Relaxed structures from a DFT study of interstitial Ni at the Si core of the basal 30° Shockley partial in SiC (P63mc)

They can include metastable forms and reference structures, such as a clean host or a free molecule. Learned potentials proposed many of the starting structures, and made any amorphous part.

The defect in the perfect supercell (C448NiSi448, charge -2), relaxed in r2SCAN:
897
Lattice="18.6574 -20.1532 -1.5388 18.6574 20.1532 1.5388 0 0 12.3107" pbc="T T T"
Si 17.764 -17.634 -0.001
C 17.764 -15.738 -0.003
Si 15.988 -15.115 -0.002
Si 21.319 -15.114 -0.002
C 15.99 -13.226 0
C 21.321 -13.224 -0.001
Si 14.213 -12.596 0
Si 19.544 -12.594 0
Si 24.876 -12.594 0
C 14.215 -10.702 0.002
C 19.546 -10.7 0.002
C 24.878 -10.7 0.002
Si 10.662 -10.079 0
Si 15.991 -10.076 0.002
Si 21.323 -10.075 0.001
Si 26.654 -10.076 0.001
C 10.662 -8.192 -0.002
C 15.992 -8.188 0
C 21.322 -8.187 0
C 26.653 -8.188 0
Si 7.108 -7.563 -0.001
Si 12.438 -7.559 -0.001
Si 17.768 -7.557 -0.001
Si 23.099 -7.557 -0.001
Si 28.429 -7.557 -0.001
C 7.11 -5.672 -0.003
C 12.44 -5.665 -0.004
C 17.769 -5.663 -0.003
C 23.098 -5.663 -0.003
C 28.427 -5.663 -0.003
Si 5.332 -5.051 -0.008
Si 10.664 -5.041 -0.002
Si 15.992 -5.039 -0.003
Si 21.322 -5.039 -0.003
Si 26.651 -5.039 -0.002
Si 31.981 -5.039 -0.003
C 5.338 -3.171 -0.015
C 10.67 -3.153 -0.002
C 15.995 -3.151 -0.001
C 21.323 -3.151 -0.001
C 26.651 -3.151 -0.001
C 31.979 -3.151 -0.001
Si 3.537 -2.545 -0.024
Si 8.895 -2.52 -0.001
Si 14.219 -2.519 -0.001
Si 19.547 -2.519 -0.001
Si 24.875 -2.519 0
Si 30.204 -2.519 0
C 8.911 -0.623 -0.003
C 14.223 -0.625 0.001
C 19.549 -0.626 0.002
C 24.876 -0.625 0.002
C 30.203 -0.625 0.002
C 35.522 -0.625 -0.002
Si 15.997 -0.001 0.001
Si 21.324 -0.001 0.001
Si 26.652 -0.001 0.001
Si 31.979 -0.001 0.002
C 18.65 -18.264 1.542
Si 20.423 -17.619 1.549
C 15.099 -15.739 1.536
C 20.427 -15.729 1.54
Si 18.651 -15.111 1.537
C 13.324 -13.227 1.538
C 18.654 -13.223 1.538
C 23.987 -13.225 1.538
Si 16.878 -12.593 1.539
Si 22.21 -12.593 1.538
C 11.55 -10.702 1.54
C 16.88 -10.7 1.541
C 22.212 -10.699 1.54
Si 13.327 -10.078 1.54
Si 18.657 -10.076 1.54
Si 23.989 -10.076 1.54
C 7.998 -8.195 1.538
C 13.327 -8.19 1.538
C 18.657 -8.188 1.538
C 23.987 -8.188 1.539
C 29.318 -8.188 1.539
Si 9.776 -7.563 1.538
Si 15.104 -7.558 1.538
Si 20.434 -7.557 1.538
Si 25.764 -7.558 1.538
C 9.779 -5.671 1.536
C 15.104 -5.663 1.536
C 20.433 -5.663 1.536
C 25.762 -5.663 1.536
C 31.091 -5.663 1.536
Si 8.003 -5.053 1.535
Si 13.327 -5.04 1.536
Si 18.657 -5.039 1.536
Si 23.986 -5.039 1.536
Si 29.315 -5.039 1.536
C 8.02 -3.171 1.537
C 13.332 -3.152 1.538
C 18.659 -3.151 1.538
C 23.987 -3.151 1.538
C 29.315 -3.151 1.538
Si 6.248 -2.545 1.54
Si 11.556 -2.521 1.538
Si 16.882 -2.52 1.538
Si 22.211 -2.52 1.538
Si 27.539 -2.52 1.539
Si 32.868 -2.52 1.539
Ni 4.444 -0.919 1.54
C 0.838 -0.631 1.541
C 6.341 -0.624 1.545
C 11.562 -0.625 1.541
C 16.886 -0.625 1.54
C 22.212 -0.626 1.54
C 27.54 -0.626 1.541
C 32.866 -0.625 1.541
Si 8.039 0.011 1.541
Si 13.336 -0.001 1.54
Si 18.661 -0.001 1.54
Si 23.988 -0.001 1.54
Si 29.316 -0.001 1.54
Si 34.642 -0.001 1.541
Si 2.552 0.06 1.54
C 2.645 1.921 1.539
C 8.01 1.901 1.538
C 13.332 1.889 1.538
C 18.659 1.887 1.538
C 23.987 1.887 1.538
C 29.316 1.888 1.539
C 34.644 1.889 1.539
Si 4.441 2.51 1.539
Si 9.785 2.526 1.538
Si 15.107 2.518 1.538
Si 20.435 2.517 1.538
Si 25.764 2.517 1.538
Si 31.092 2.518 1.538
C 4.439 4.411 1.536
C 9.777 4.42 1.536
C 15.104 4.413 1.536
C 20.433 4.412 1.536
C 25.762 4.412 1.536
C 31.092 4.413 1.536
Si 8 5.045 1.536
Si 13.327 5.038 1.536
Si 18.657 5.037 1.536
Si 23.986 5.036 1.536
Si 29.315 5.037 1.537
C 7.997 6.932 1.538
C 13.327 6.927 1.538
C 18.657 6.924 1.538
C 23.987 6.924 1.538
C 29.317 6.925 1.538
Si 11.55 7.558 1.538
Si 16.88 7.556 1.538
Si 22.21 7.555 1.538
Si 27.541 7.555 1.538
C 16.88 9.45 1.541
C 22.212 9.448 1.54
C 27.543 9.449 1.54
C 11.551 9.452 1.54
Si 13.327 10.076 1.54
Si 18.657 10.074 1.54
Si 23.988 10.073 1.54
C 13.325 11.964 1.538
C 18.654 11.961 1.538
C 23.988 11.96 1.538
Si 15.102 12.595 1.538
Si 20.431 12.589 1.537
C 15.099 14.489 1.536
C 20.427 14.48 1.532
Si 18.654 15.112 1.535
C 18.649 17.002 1.535
Si 16.874 17.633 1.536
Si 17.761 -17.633 3.08
C 17.763 -15.737 3.076
Si 15.987 -15.114 3.076
Si 21.317 -15.108 3.078
C 15.989 -13.226 3.077
C 21.321 -13.22 3.078
Si 14.213 -12.596 3.077
Si 19.543 -12.592 3.078
Si 24.876 -12.595 3.077
C 14.215 -10.702 3.079
C 19.546 -10.699 3.079
C 24.877 -10.7 3.079
Si 10.661 -10.079 3.08
Si 15.991 -10.076 3.079
Si 21.323 -10.075 3.079
Si 26.654 -10.076 3.079
C 10.663 -8.192 3.078
C 15.992 -8.188 3.077
C 21.322 -8.187 3.077
C 26.652 -8.188 3.078
Si 7.108 -7.563 3.077
Si 12.439 -7.559 3.077
Si 17.768 -7.557 3.077
Si 23.099 -7.557 3.077
Si 28.429 -7.558 3.077
C 7.11 -5.672 3.074
C 12.44 -5.665 3.075
C 17.768 -5.663 3.074
C 23.098 -5.663 3.075
C 28.427 -5.663 3.075
Si 5.332 -5.05 3.081
Si 10.664 -5.041 3.075
Si 15.992 -5.039 3.075
Si 21.322 -5.039 3.075
Si 26.651 -5.039 3.075
Si 31.981 -5.039 3.075
C 5.339 -3.171 3.093
C 10.67 -3.153 3.078
C 15.995 -3.151 3.077
C 21.323 -3.151 3.077
C 26.651 -3.151 3.077
C 31.979 -3.151 3.077
Si 3.539 -2.545 3.102
Si 8.894 -2.519 3.077
Si 14.219 -2.52 3.077
Si 19.547 -2.519 3.077
Si 24.875 -2.519 3.077
Si 30.204 -2.519 3.077
C 8.912 -0.623 3.085
C 14.223 -0.625 3.08
C 19.549 -0.625 3.079
C 24.876 -0.626 3.079
C 30.203 -0.625 3.08
C 35.522 -0.625 3.084
Si 10.679 0 3.084
Si 15.997 -0.001 3.079
Si 21.324 -0.001 3.079
Si 26.652 -0.001 3.079
Si 31.979 -0.001 3.079
Si 37.294 -0.001 3.094
C 5.34 1.92 3.092
C 10.67 1.89 3.078
C 15.996 1.887 3.077
C 21.324 1.887 3.077
C 26.651 1.887 3.077
C 31.98 1.888 3.078
Si 7.121 2.532 3.078
Si 12.444 2.521 3.077
Si 17.771 2.518 3.077
Si 23.099 2.518 3.077
Si 28.427 2.519 3.077
Si 33.756 2.519 3.078
C 7.11 4.423 3.074
C 12.44 4.415 3.075
C 17.768 4.412 3.074
C 23.098 4.412 3.075
C 28.427 4.413 3.075
Si 5.329 5.039 3.075
Si 10.664 5.04 3.076
Si 15.992 5.037 3.075
Si 21.321 5.036 3.075
Si 26.651 5.036 3.075
Si 31.98 5.037 3.075
C 10.662 6.928 3.078
C 15.992 6.925 3.077
C 21.322 6.924 3.077
C 26.652 6.924 3.077
Si 8.886 7.56 3.078
Si 14.216 7.557 3.077
Si 19.545 7.556 3.077
Si 24.876 7.555 3.077
Si 30.206 7.557 3.077
C 19.546 9.449 3.079
C 24.878 9.448 3.079
C 8.886 9.454 3.08
C 14.216 9.452 3.079
Si 10.663 10.077 3.079
Si 15.993 10.075 3.079
Si 21.324 10.073 3.079
Si 26.655 10.072 3.079
C 15.99 11.963 3.078
C 21.321 11.959 3.077
Si 12.437 12.595 3.077
Si 17.768 12.594 3.077
Si 23.098 12.592 3.076
C 17.764 14.489 3.074
C 23.096 14.485 3.074
Si 15.988 15.113 3.075
Si 21.311 15.101 3.075
C 15.986 17.002 3.077
C 21.302 16.982 3.078
Si 19.536 17.623 3.078
C 3.496 -0.624 3.181
Si 5.39 0.061 3.176
C 18.649 -18.262 4.619
Si 20.424 -17.625 4.621
C 15.098 -15.738 4.614
C 20.427 -15.731 4.616
Si 18.651 -15.111 4.615
C 13.324 -13.227 4.616
C 18.654 -13.223 4.616
C 23.987 -13.223 4.617
Si 16.878 -12.594 4.616
Si 22.211 -12.591 4.617
C 11.551 -10.702 4.619
C 16.88 -10.699 4.618
C 22.212 -10.698 4.618
Si 13.327 -10.078 4.618
Si 18.658 -10.076 4.618
Si 23.989 -10.076 4.618
C 7.997 -8.192 4.617
C 13.327 -8.19 4.617
C 18.657 -8.188 4.616
C 23.988 -8.188 4.616
C 29.317 -8.189 4.616
Si 9.773 -7.559 4.616
Si 15.104 -7.558 4.616
Si 20.434 -7.557 4.616
Si 25.764 -7.557 4.616
C 9.773 -5.664 4.613
C 15.104 -5.663 4.614
C 20.433 -5.663 4.613
C 25.762 -5.663 4.614
C 31.091 -5.664 4.613
Si 7.994 -5.04 4.613
Si 13.327 -5.04 4.614
Si 18.656 -5.039 4.614
Si 23.986 -5.039 4.614
Si 29.315 -5.04 4.614
C 8.002 -3.15 4.616
C 13.332 -3.151 4.616
C 18.659 -3.151 4.615
C 23.987 -3.151 4.616
C 29.315 -3.151 4.616
Si 6.222 -2.53 4.62
Si 11.555 -2.52 4.617
Si 16.883 -2.52 4.616
Si 22.211 -2.52 4.616
Si 27.539 -2.52 4.616
Si 32.866 -2.521 4.617
C 0.87 -0.623 4.633
C 11.565 -0.625 4.622
C 16.886 -0.625 4.618
C 22.213 -0.626 4.618
C 27.54 -0.626 4.618
C 32.864 -0.625 4.62
Si 2.644 0.011 4.648
Si 8.021 -0.001 4.624
Si 13.337 -0.001 4.62
Si 18.661 -0.001 4.618
Si 23.989 -0.001 4.618
Si 29.316 -0.001 4.618
Si 34.639 -0.001 4.621
C 2.656 1.902 4.625
C 8.002 1.89 4.617
C 13.332 1.889 4.617
C 18.659 1.887 4.616
C 23.988 1.887 4.616
C 29.315 1.888 4.616
C 34.642 1.889 4.618
Si 4.435 2.532 4.627
Si 9.779 2.519 4.617
Si 15.108 2.518 4.616
Si 20.435 2.517 4.616
Si 25.764 2.517 4.616
Si 31.092 2.518 4.616
C 4.436 4.424 4.617
C 9.774 4.415 4.614
C 15.104 4.413 4.614
C 20.433 4.412 4.613
C 25.763 4.412 4.614
C 31.091 4.413 4.614
Si 7.997 5.042 4.615
Si 13.328 5.038 4.614
Si 18.657 5.037 4.614
Si 23.986 5.036 4.614
Si 29.315 5.037 4.614
C 7.997 6.929 4.617
C 13.327 6.927 4.616
C 18.657 6.924 4.615
C 23.987 6.924 4.616
C 29.317 6.925 4.616
Si 11.55 7.558 4.617
Si 16.88 7.556 4.616
Si 22.21 7.555 4.616
Si 27.541 7.556 4.616
C 16.88 9.449 4.618
C 22.212 9.448 4.618
C 27.543 9.449 4.619
C 11.551 9.452 4.619
Si 13.327 10.076 4.618
Si 18.657 10.074 4.618
Si 23.988 10.074 4.617
C 13.325 11.965 4.616
C 18.654 11.96 4.616
C 23.988 11.96 4.616
Si 15.102 12.595 4.616
Si 20.431 12.589 4.617
C 15.099 14.489 4.613
C 20.427 14.48 4.617
Si 18.654 15.112 4.615
C 18.649 17.002 4.619
Si 16.874 17.633 4.619
C 6.247 -0.631 4.658
Si 17.761 -17.631 6.155
C 17.761 -15.736 6.153
Si 15.986 -15.114 6.153
Si 21.317 -15.11 6.153
C 15.989 -13.225 6.155
C 21.321 -13.222 6.155
Si 14.212 -12.595 6.155
Si 19.544 -12.593 6.155
Si 24.877 -12.593 6.155
C 14.215 -10.701 6.157
C 19.546 -10.699 6.157
C 24.878 -10.699 6.157
Si 10.661 -10.077 6.156
Si 15.991 -10.076 6.157
Si 21.323 -10.075 6.157
Si 26.654 -10.075 6.157
C 10.662 -8.189 6.155
C 15.992 -8.188 6.155
C 21.322 -8.187 6.155
C 26.653 -8.187 6.155
Si 7.106 -7.558 6.154
Si 12.438 -7.558 6.155
Si 17.768 -7.557 6.155
Si 23.099 -7.557 6.155
Si 28.429 -7.557 6.155
C 7.105 -5.664 6.152
C 12.438 -5.664 6.152
C 17.769 -5.663 6.152
C 23.098 -5.663 6.152
C 28.427 -5.663 6.152
Si 5.326 -5.041 6.152
Si 10.661 -5.039 6.153
Si 15.992 -5.039 6.153
Si 21.322 -5.039 6.153
Si 26.651 -5.039 6.153
Si 31.98 -5.04 6.152
C 5.326 -3.151 6.157
C 10.666 -3.151 6.155
C 15.995 -3.151 6.155
C 21.323 -3.151 6.154
C 26.651 -3.151 6.155
C 31.978 -3.151 6.155
Si 3.547 -2.52 6.159
Si 8.89 -2.52 6.155
Si 14.22 -2.519 6.155
Si 19.547 -2.519 6.155
Si 24.875 -2.519 6.155
Si 30.203 -2.52 6.155
C 3.547 -0.623 6.17
C 8.9 -0.625 6.163
C 14.224 -0.625 6.158
C 19.549 -0.626 6.157
C 24.876 -0.625 6.157
C 30.201 -0.625 6.157
C 35.524 -0.625 6.161
Si 5.326 -0.001 6.172
Si 10.673 -0.001 6.159
Si 15.998 -0.001 6.157
Si 21.324 -0.001 6.157
Si 26.652 -0.001 6.157
Si 31.977 -0.001 6.157
Si 37.299 0 6.163
C 5.329 1.89 6.157
C 10.667 1.888 6.156
C 15.996 1.887 6.155
C 21.324 1.886 6.155
C 26.652 1.887 6.155
C 31.978 1.888 6.155
Si 7.108 2.52 6.154
Si 12.442 2.519 6.155
Si 17.771 2.519 6.154
Si 23.099 2.518 6.154
Si 28.427 2.519 6.155
Si 33.754 2.521 6.155
C 7.105 4.416 6.152
C 12.439 4.414 6.152
C 17.769 4.413 6.152
C 23.098 4.412 6.152
C 28.427 4.413 6.152
Si 5.328 5.042 6.154
Si 10.662 5.038 6.153
Si 15.992 5.037 6.153
Si 21.321 5.036 6.152
Si 26.651 5.036 6.153
Si 31.979 5.038 6.153
C 10.662 6.927 6.155
C 15.992 6.925 6.155
C 21.322 6.923 6.154
C 26.652 6.924 6.155
Si 8.885 7.559 6.155
Si 14.216 7.557 6.155
Si 19.545 7.555 6.155
Si 24.876 7.555 6.155
Si 30.205 7.557 6.155
C 19.546 9.448 6.157
C 24.877 9.449 6.157
C 8.886 9.453 6.157
C 14.216 9.452 6.157
Si 10.662 10.076 6.157
Si 15.993 10.075 6.157
Si 21.323 10.071 6.157
Si 26.655 10.074 6.157
C 15.99 11.963 6.155
C 21.321 11.957 6.156
Si 12.437 12.595 6.154
Si 17.767 12.593 6.155
Si 23.098 12.589 6.156
C 17.762 14.488 6.153
C 23.093 14.48 6.155
Si 15.987 15.113 6.153
Si 21.313 15.1 6.159
C 15.985 17.001 6.156
C 21.307 16.981 6.172
Si 19.537 17.632 6.161
C 18.649 -18.262 7.692
Si 20.425 -17.625 7.689
C 15.098 -15.738 7.691
C 20.426 -15.731 7.689
Si 18.651 -15.111 7.69
C 13.324 -13.227 7.693
C 18.654 -13.223 7.694
C 23.987 -13.223 7.693
Si 16.878 -12.593 7.694
Si 22.211 -12.592 7.693
C 11.55 -10.702 7.696
C 16.881 -10.699 7.696
C 22.212 -10.698 7.696
Si 13.327 -10.077 7.695
Si 18.658 -10.076 7.696
Si 23.989 -10.076 7.695
C 7.996 -8.19 7.694
C 13.327 -8.189 7.694
C 18.657 -8.188 7.694
C 23.988 -8.188 7.694
C 29.318 -8.189 7.694
Si 9.773 -7.558 7.693
Si 15.104 -7.558 7.694
Si 20.434 -7.557 7.694
Si 25.764 -7.557 7.694
C 9.771 -5.663 7.691
C 15.103 -5.663 7.691
C 20.433 -5.662 7.691
C 25.762 -5.663 7.691
C 31.091 -5.664 7.691
Si 7.993 -5.039 7.691
Si 13.326 -5.04 7.692
Si 18.657 -5.039 7.691
Si 23.986 -5.039 7.691
Si 29.315 -5.039 7.692
C 13.331 -3.151 7.693
C 18.659 -3.151 7.693
C 23.987 -3.151 7.693
C 29.314 -3.151 7.694
C 7.997 -3.15 7.693
Si 6.217 -2.52 7.694
Si 11.555 -2.521 7.694
Si 16.883 -2.52 7.694
Si 22.211 -2.52 7.694
Si 27.539 -2.52 7.694
Si 32.865 -2.52 7.694
C 0.879 -0.625 7.696
C 6.225 -0.625 7.697
C 11.562 -0.625 7.696
C 16.887 -0.625 7.696
C 22.212 -0.626 7.696
C 27.539 -0.626 7.696
C 32.863 -0.625 7.696
Si 2.658 0 7.696
Si 8.003 -0.001 7.696
Si 13.336 -0.001 7.696
Si 18.662 -0.001 7.695
Si 23.988 -0.001 7.695
Si 29.315 -0.001 7.695
Si 34.638 0 7.696
C 2.658 1.893 7.694
C 7.998 1.889 7.694
C 13.332 1.888 7.694
C 18.66 1.887 7.694
C 23.987 1.887 7.694
C 29.315 1.888 7.694
C 34.641 1.89 7.694
Si 4.437 2.521 7.694
Si 9.776 2.519 7.693
Si 15.107 2.518 7.693
Si 20.436 2.517 7.693
Si 25.764 2.517 7.693
Si 31.091 2.518 7.694
C 4.437 4.417 7.691
C 9.772 4.414 7.691
C 15.104 4.413 7.691
C 20.433 4.412 7.691
C 25.762 4.412 7.691
C 31.091 4.413 7.691
Si 7.995 5.038 7.691
Si 13.327 5.038 7.691
Si 18.657 5.037 7.692
Si 23.986 5.036 7.691
Si 29.315 5.037 7.692
C 7.996 6.928 7.694
C 13.327 6.926 7.693
C 18.657 6.924 7.693
C 23.987 6.924 7.693
C 29.317 6.925 7.694
Si 11.55 7.557 7.694
Si 16.88 7.556 7.694
Si 22.211 7.555 7.694
Si 27.54 7.556 7.694
C 16.88 9.449 7.696
C 22.212 9.447 7.696
C 27.543 9.45 7.696
C 11.55 9.452 7.696
Si 13.327 10.076 7.696
Si 18.657 10.073 7.695
Si 23.988 10.073 7.696
C 13.325 11.964 7.694
C 18.654 11.96 7.694
C 23.988 11.96 7.694
Si 15.101 12.594 7.693
Si 20.431 12.589 7.695
C 15.098 14.488 7.691
C 20.425 14.479 7.695
Si 18.651 15.111 7.693
C 18.647 16.999 7.696
Si 16.873 17.633 7.695
Si 17.761 -17.633 9.23
C 17.763 -15.737 9.229
Si 15.987 -15.114 9.231
Si 21.317 -15.108 9.227
C 15.989 -13.226 9.232
C 21.321 -13.22 9.232
Si 14.213 -12.596 9.233
Si 19.543 -12.592 9.233
Si 24.876 -12.595 9.233
C 14.215 -10.702 9.235
C 19.546 -10.699 9.235
C 24.877 -10.7 9.235
Si 10.661 -10.078 9.234
Si 15.992 -10.076 9.234
Si 21.323 -10.075 9.235
Si 26.654 -10.076 9.234
C 10.662 -8.189 9.232
C 15.992 -8.188 9.233
C 21.322 -8.187 9.233
C 26.652 -8.188 9.233
Si 7.106 -7.559 9.232
Si 12.438 -7.558 9.232
Si 17.768 -7.557 9.232
Si 23.099 -7.557 9.232
Si 28.429 -7.558 9.232
C 7.105 -5.664 9.23
C 12.438 -5.664 9.23
C 17.769 -5.663 9.23
C 23.098 -5.663 9.23
C 28.427 -5.663 9.23
Si 5.326 -5.041 9.231
Si 10.662 -5.039 9.23
Si 15.992 -5.039 9.23
Si 21.322 -5.039 9.23
Si 26.651 -5.039 9.23
Si 31.98 -5.04 9.231
C 5.327 -3.151 9.23
C 10.666 -3.151 9.232
C 15.995 -3.151 9.232
C 21.323 -3.151 9.232
C 26.651 -3.151 9.232
C 31.978 -3.151 9.232
Si 3.547 -2.521 9.229
Si 8.89 -2.519 9.232
Si 14.22 -2.52 9.232
Si 19.547 -2.519 9.233
Si 24.875 -2.519 9.233
Si 30.203 -2.52 9.233
C 3.547 -0.624 9.223
C 8.9 -0.625 9.23
C 14.224 -0.625 9.234
C 19.549 -0.625 9.235
C 24.876 -0.626 9.235
C 30.202 -0.625 9.235
C 35.524 -0.625 9.231
Si 5.326 -0.001 9.221
Si 10.673 -0.001 9.232
Si 15.998 -0.001 9.234
Si 21.325 -0.001 9.234
Si 26.651 -0.001 9.235
Si 31.977 -0.001 9.234
Si 37.299 0 9.229
C 5.329 1.889 9.231
C 10.667 1.888 9.232
C 15.996 1.887 9.232
C 21.324 1.887 9.233
C 26.651 1.887 9.233
C 31.978 1.888 9.233
Si 7.107 2.519 9.232
Si 12.443 2.52 9.232
Si 17.771 2.518 9.232
Si 23.099 2.518 9.232
Si 28.427 2.519 9.232
Si 33.754 2.52 9.232
C 7.105 4.416 9.23
C 12.439 4.414 9.23
C 17.768 4.412 9.23
C 23.098 4.412 9.23
C 28.427 4.413 9.23
Si 5.328 5.042 9.229
Si 10.662 5.038 9.23
Si 15.992 5.037 9.23
Si 21.321 5.036 9.23
Si 26.651 5.036 9.23
Si 31.979 5.038 9.231
C 10.662 6.927 9.232
C 15.992 6.925 9.232
C 21.322 6.923 9.232
C 26.652 6.924 9.232
Si 8.885 7.559 9.232
Si 14.216 7.557 9.232
Si 19.546 7.555 9.232
Si 24.876 7.556 9.232
Si 30.205 7.557 9.233
C 19.546 9.449 9.235
C 24.878 9.449 9.234
C 8.886 9.454 9.234
C 14.215 9.451 9.234
Si 10.662 10.076 9.234
Si 15.992 10.074 9.234
Si 21.324 10.072 9.234
Si 26.654 10.075 9.234
C 15.989 11.962 9.233
C 21.322 11.958 9.233
Si 12.437 12.595 9.232
Si 17.766 12.592 9.232
Si 23.098 12.592 9.232
C 17.76 14.486 9.23
C 23.094 14.487 9.23
Si 15.985 15.112 9.23
Si 21.315 15.11 9.23
C 15.983 17.001 9.232
C 21.315 16.998 9.232
Si 19.538 17.631 9.233
C 6.247 -0.631 10.737
Si 2.644 0.012 10.744
C 18.65 -18.264 10.769
Si 20.423 -17.62 10.761
C 15.099 -15.739 10.769
C 20.427 -15.729 10.765
Si 18.651 -15.111 10.769
C 13.324 -13.227 10.771
C 18.654 -13.223 10.771
C 23.987 -13.225 10.772
Si 16.878 -12.594 10.772
Si 22.21 -12.593 10.772
C 11.551 -10.703 10.773
C 16.88 -10.7 10.774
C 22.212 -10.699 10.774
Si 13.327 -10.078 10.773
Si 18.658 -10.076 10.773
Si 23.989 -10.076 10.773
C 7.997 -8.192 10.77
C 13.327 -8.19 10.771
C 18.657 -8.188 10.772
C 23.988 -8.188 10.772
C 29.318 -8.189 10.772
Si 9.773 -7.559 10.771
Si 15.104 -7.558 10.771
Si 20.434 -7.558 10.771
Si 25.764 -7.558 10.771
C 9.773 -5.664 10.768
C 15.104 -5.663 10.769
C 20.433 -5.663 10.769
C 25.762 -5.663 10.769
C 31.091 -5.664 10.769
Si 7.994 -5.04 10.77
Si 13.327 -5.04 10.769
Si 18.656 -5.039 10.769
Si 23.986 -5.039 10.769
Si 29.315 -5.04 10.769
C 8.002 -3.151 10.77
C 13.332 -3.151 10.77
C 18.659 -3.151 10.771
C 23.987 -3.151 10.771
C 29.315 -3.151 10.771
Si 6.222 -2.531 10.768
Si 11.555 -2.52 10.771
Si 16.883 -2.52 10.771
Si 22.211 -2.52 10.771
Si 27.539 -2.52 10.772
Si 32.866 -2.521 10.771
C 0.87 -0.624 10.76
C 11.564 -0.625 10.77
C 16.886 -0.625 10.773
C 22.213 -0.626 10.774
C 27.54 -0.626 10.774
C 32.864 -0.625 10.773
Si 8.021 -0.002 10.768
Si 13.337 -0.001 10.772
Si 18.661 -0.001 10.773
Si 23.989 -0.001 10.773
Si 29.316 -0.001 10.774
Si 34.639 -0.001 10.77
C 2.656 1.902 10.763
C 8.002 1.889 10.771
C 13.332 1.889 10.771
C 18.659 1.887 10.771
C 23.988 1.887 10.771
C 29.315 1.888 10.772
C 34.642 1.889 10.771
Si 4.435 2.533 10.76
Si 9.779 2.519 10.771
Si 15.108 2.518 10.771
Si 20.435 2.517 10.771
Si 25.764 2.517 10.771
Si 31.092 2.518 10.771
C 4.436 4.424 10.765
C 9.774 4.415 10.768
C 15.104 4.413 10.768
C 20.433 4.412 10.769
C 25.762 4.412 10.769
C 31.091 4.413 10.769
Si 7.997 5.042 10.768
Si 13.328 5.038 10.769
Si 18.657 5.036 10.769
Si 23.986 5.036 10.769
Si 29.315 5.037 10.769
C 7.997 6.929 10.77
C 13.327 6.927 10.771
C 18.657 6.924 10.771
C 23.987 6.924 10.771
C 29.317 6.925 10.771
Si 11.55 7.558 10.771
Si 16.88 7.556 10.771
Si 22.211 7.555 10.771
Si 27.54 7.556 10.771
C 16.88 9.449 10.773
C 22.212 9.447 10.773
C 27.543 9.45 10.773
C 11.551 9.452 10.773
Si 13.327 10.076 10.773
Si 18.656 10.073 10.773
Si 23.988 10.074 10.772
C 13.325 11.964 10.771
C 18.654 11.96 10.771
C 23.988 11.96 10.77
Si 15.101 12.594 10.771
Si 20.431 12.589 10.769
C 15.098 14.488 10.769
C 20.425 14.479 10.765
Si 18.651 15.111 10.767
C 18.647 16.999 10.769
Si 16.873 17.633 10.77
C 3.494 -0.622 12.214
Si 5.388 0.062 12.217
Si 10.679 0 12.308
Si 37.295 -0.001 12.298
C 5.34 1.921 12.296
C 10.67 1.89 12.309
C 15.996 1.887 12.31
C 21.323 1.886 12.31
C 26.652 1.887 12.31
C 31.98 1.888 12.311
Si 7.122 2.533 12.309
Si 12.444 2.52 12.309
Si 17.771 2.519 12.31
Si 23.099 2.518 12.31
Si 28.427 2.519 12.31
Si 33.756 2.52 12.31
C 7.111 4.424 12.308
C 12.44 4.415 12.307
C 17.769 4.413 12.308
C 23.098 4.412 12.308
C 28.427 4.413 12.308
Si 5.329 5.039 12.308
Si 10.664 5.04 12.307
Si 15.992 5.037 12.308
Si 21.321 5.036 12.308
Si 26.651 5.036 12.308
Si 31.98 5.037 12.308
C 10.662 6.928 12.309
C 15.992 6.925 12.31
C 21.322 6.923 12.31
C 26.652 6.924 12.31
Si 8.886 7.56 12.31
Si 14.216 7.557 12.31
Si 19.545 7.555 12.31
Si 24.876 7.555 12.31
Si 30.206 7.557 12.31
C 19.546 9.448 12.312
C 24.877 9.449 12.312
C 8.886 9.454 12.312
C 14.216 9.452 12.312
Si 10.662 10.076 12.312
Si 15.993 10.075 12.312
Si 21.323 10.071 12.312
Si 26.655 10.074 12.311
C 15.99 11.963 12.31
C 21.321 11.957 12.309
Si 12.437 12.595 12.31
Si 17.767 12.593 12.31
Si 23.098 12.589 12.308
C 17.762 14.488 12.307
C 23.093 14.48 12.304
Si 15.986 15.113 12.308
Si 21.314 15.1 12.301
C 15.985 17.001 12.309
C 21.307 16.981 12.293
Si 19.537 17.632 12.305
